Relaxed structures: Fm-3m Ir(100) on I-4 Cu2ZnGeTe4(001)

10 cells of Ir(100) on 2 of Cu2ZnGeTe4(001), with [021] along [110]; the film is strained by −1.1% and −1.1% in the plane and +0.9% along its normal. The learned potential PET-MAD placed the film on the substrate, for up to three pairs of terminations. DFT then relaxed up to 6 Å on each side of the interface, with the rest of the substrate held and the rest of the film rigid, and the same atoms of each slab alone.

The interface (Cu16Ge8Ir70Te32Zn8), relaxed in r2SCAN+rVV10:
134
Lattice="5.9938 5.9938 0 -5.9938 5.9938 0 0 0 48" pbc="T T F"
Ge 1.368 9.97 6.704
Te 1.425 7.291 6.815
Te 1.09 2.091 7.029
Te -1.075 3.926 7.04
Te -1.348 10.322 7.014
Cu 3.636 6.529 7.826
Cu 2.914 8.94 8.448
Zn 0.06 0.183 8.517
Cu 2.967 3.017 8.524
Zn -0.08 5.886 8.535
Te -1.522 7.536 9.984
Te 1.458 10.464 9.992
Te -1.576 1.617 10.113
Te 1.525 4.445 10.078
Cu 0 2.997 11.555
Ge -2.997 5.994 11.555
Ge 2.997 5.994 11.555
Cu 0 8.991 11.555
Te 1.432 1.493 13.063
Te -1.432 4.501 13.063
Te 1.432 7.486 13.063
Te -1.432 10.495 13.063
Cu 0 0 14.538
Zn -2.997 2.997 14.538
Zn 2.997 2.997 14.538
Cu 0 5.994 14.538
Te -4.501 4.562 16.013
Te 1.493 4.562 16.013
Te -1.493 7.426 16.013
Te 4.501 7.426 16.013
Ge 0 2.997 17.52
Cu -2.997 5.994 17.52
Cu 2.997 5.994 17.52
Ge 0 8.991 17.52
Te -1.565 4.489 19.028
Te 4.429 4.489 19.028
Te -4.429 7.498 19.028
Te 1.565 7.498 19.028
Zn 0 0 20.503
Cu -2.997 2.997 20.503
Cu 2.997 2.997 20.503
Zn 0 5.994 20.503
Te -1.504 1.565 21.978
Te 1.504 4.429 21.978
Te -1.504 7.559 21.978
Te 1.504 10.423 21.978
Cu 0 2.997 23.485
Ge -2.997 5.994 23.485
Ge 2.997 5.994 23.485
Cu 0 8.991 23.485
Te -1.258 10.668 24.878
Te -1.7 4.305 24.965
Te 1.407 1.466 25.054
Te 1.475 7.481 25.095
Zn -2.723 8.943 26.042
Cu 0.111 5.604 26.131
Zn 2.946 8.962 27.151
Te -0.962 1.486 27.478
Te -1.294 7.321 27.558
Te 2.883 5.257 28.038
Cu -4.192 7.67 27.963
Te 0.499 10.187 27.988
Ge 0.172 4.199 28.081
Cu -2.96 5.338 28.062
Ir -0.067 2.314 29.818
Ir 3.509 7.11 29.802
Ir -0.084 8.26 29.764
Ir 2.367 9.463 29.754
Ir 2.3 3.472 29.856
Ir -1.3 4.694 29.946
Ir -4.878 5.92 29.881
Ir 1.076 5.889 29.879
Ir -2.511 7.092 29.904
Ir -1.293 10.678 29.883
Ir -1.915 2.894 31.745
Ir 2.908 5.295 31.748
Ir 1.709 7.704 31.731
Ir 0.508 10.069 31.723
Ir 0.507 4.089 31.762
Ir -3.117 5.289 31.773
Ir -0.682 6.499 31.754
Ir 5.3 6.487 31.751
Ir -4.298 7.685 31.767
Ir -1.892 8.879 31.762
Ir -0.098 2.296 33.687
Ir 2.313 3.496 33.687
Ir -1.293 4.694 33.678
Ir -4.907 5.886 33.699
Ir 1.105 5.902 33.69
Ir -2.498 7.086 33.692
Ir 3.502 7.086 33.675
Ir -0.09 8.288 33.682
Ir 2.306 9.479 33.691
Ir -1.29 10.682 33.675
Ir -1.892 2.893 35.617
Ir 0.506 4.092 35.617
Ir -3.091 5.291 35.617
Ir 2.903 5.291 35.617
Ir -0.693 6.49 35.617
Ir 5.301 6.49 35.617
Ir -4.289 7.689 35.617
Ir 1.704 7.688 35.617
Ir -1.892 8.887 35.617
Ir 0.506 10.086 35.617
Ir -0.095 2.294 37.563
Ir 2.302 3.493 37.563
Ir -1.294 4.691 37.563
Ir -4.89 5.89 37.563
Ir 1.103 5.89 37.563
Ir -2.493 7.089 37.563
Ir 3.501 7.089 37.563
Ir -0.095 8.288 37.563
Ir 2.302 9.486 37.563
Ir -1.294 10.685 37.563
Ir -1.895 2.894 39.502
Ir 0.502 4.093 39.502
Ir -3.094 5.292 39.502
Ir 2.9 5.292 39.502
Ir -0.696 6.491 39.502
Ir 5.298 6.491 39.502
Ir -4.292 7.689 39.502
Ir 1.701 7.689 39.502
Ir -1.895 8.888 39.502
Ir 0.502 10.087 39.502
Ir -0.098 2.297 41.35
Ir 2.3 3.496 41.35
Ir -1.297 4.695 41.35
Ir -4.893 5.894 41.35
Ir 1.101 5.894 41.35
Ir -2.495 7.092 41.35
Ir 3.498 7.092 41.35
Ir -0.098 8.291 41.35
Ir 2.3 9.49 41.35
Ir -1.297 10.689 41.35

The strained slab of Fm-3m Ir(100) alone (Ir70), relaxed in r2SCAN+rVV10:
70
Lattice="5.9938 5.9938 0 -5.9938 5.9938 0 0 0 25.6" pbc="T T F"
Ir -0.089 2.286 7.07
Ir 2.308 3.485 7.07
Ir -1.288 4.684 7.07
Ir -4.884 5.883 7.07
Ir 1.11 5.883 7.07
Ir -2.486 7.081 7.07
Ir 3.507 7.081 7.07
Ir -0.089 8.28 7.069
Ir 2.309 9.479 7.07
Ir -1.288 10.678 7.07
Ir -1.887 2.886 8.915
Ir 0.511 4.084 8.915
Ir -3.086 5.283 8.915
Ir 2.908 5.283 8.915
Ir -0.688 6.482 8.915
Ir 5.306 6.482 8.915
Ir -4.284 7.681 8.915
Ir 1.71 7.681 8.915
Ir -1.887 8.879 8.915
Ir 0.511 10.078 8.915
Ir -0.088 2.286 10.876
Ir 2.309 3.485 10.876
Ir -1.287 4.684 10.876
Ir -4.883 5.883 10.876
Ir 1.11 5.883 10.876
Ir -2.486 7.081 10.876
Ir 3.508 7.081 10.876
Ir -0.089 8.28 10.876
Ir 2.309 9.479 10.876
Ir -1.287 10.678 10.876
Ir -1.887 2.886 12.801
Ir 0.511 4.084 12.801
Ir -3.086 5.283 12.801
Ir 2.908 5.283 12.801
Ir -0.688 6.482 12.801
Ir 5.306 6.482 12.801
Ir -4.285 7.681 12.801
Ir 1.709 7.681 12.801
Ir -1.887 8.879 12.801
Ir 0.511 10.078 12.801
Ir -0.091 2.286 14.746
Ir 2.307 3.485 14.746
Ir -1.289 4.684 14.746
Ir -4.886 5.882 14.746
Ir 1.108 5.882 14.746
Ir -2.488 7.081 14.746
Ir 3.506 7.081 14.746
Ir -0.091 8.28 14.746
Ir 2.307 9.479 14.746
Ir -1.289 10.677 14.746
Ir -1.89 2.887 16.686
Ir 0.507 4.085 16.686
Ir -3.089 5.284 16.686
Ir 2.905 5.284 16.686
Ir -0.692 6.483 16.686
Ir 5.302 6.483 16.686
Ir -4.288 7.682 16.686
Ir 1.706 7.682 16.686
Ir -1.89 8.88 16.686
Ir 0.507 10.079 16.686
Ir -0.093 2.29 18.533
Ir 2.304 3.488 18.533
Ir -1.292 4.687 18.533
Ir -4.888 5.886 18.533
Ir 1.106 5.886 18.533
Ir -2.491 7.085 18.533
Ir 3.503 7.085 18.533
Ir -0.093 8.283 18.533
Ir 2.304 9.482 18.533
Ir -1.292 10.681 18.533
